Computed properties of Ta8Ru3Cd (P4/mmm)

This crystal was derived from Zr8Ru3Zn (P4/mmm; itself a constructed crystal) by replacing Zr by Ta, then replacing Zn by Cd.

How was it computed?
The geometry is from r2SCAN (500 eV cutoff) under symmetry constraints. Values from PBEsol and the machine-learned potential MACE-MPA-0 follow a separate relaxation.

Computing times, on virtual CPUs of a shared AMD EPYC server
Method | k-points | One run
r2SCAN | 10×10×2 | 73 s on 1 CPU
PBEsol | 10×10×2 | 50 s on 1 CPU
r2SCAN+SOC | 10×10×2 | 92 s on 2 CPUs
MACE-MPA-0 | n/a | under 1 s on 1 CPU
One run is the wall time to compute the 12-atom cell from scratch, at fixed geometry with those k-points, plus any analysis of its bands, orbitals and charges, which differs between methods.

A machine-learned potential finds that this structure, once disturbed, distorts and gains at least 9 meV per atom. r2SCAN: This metal's shear constants change too much with the k-mesh or smearing to give. The density of states is a broadened average over interpolated bands, and can be 20% or more from the value at the Fermi level itself.

Where are the atoms?
The crystal is tetragonal (P4/mmm). Its primitive cell in fractional coordinates:
a, b, c = 3.196, 3.196, 20.041 Å; α, β, γ = 90°, 90°, 90°
Cd 0 0 0.5
Ta 0 0 0.1638
Ta 0 0 0.8362
Ta 0 0 0.3217
Ta 0 0 0.6783
Ta 0.5 0.5 0.0792
Ta 0.5 0.5 0.9208
Ta 0.5 0.5 0.4058
Ta 0.5 0.5 0.5942
Ru 0 0 0
Ru 0.5 0.5 0.2425
Ru 0.5 0.5 0.7575

What does the calculation predict?
Property | r2SCAN | PBEsol | MACE-MPA-0
Formation energy (eV/atom) | −0.136 | −0.097 | −0.135
Volume per atom (Å³) | 17.06 | 16.77 | 17.33
Bulk modulus (GPa) | 215 | 219 | 208
Density of states within 0.4 eV of E_F (states/eV per atom) | 0.79 | 0.83 | n/a

It has no band gap in r2SCAN, and the states at the Fermi level are mainly Ta d and Ru d.

What is known of its stability?
At 0 K, PBEsol finds no imaginary vibration at the zone centre, though MACE-MPA-0 finds it unstable, with imaginary vibration in a supercell of 48 atoms (down to 49i cm⁻¹).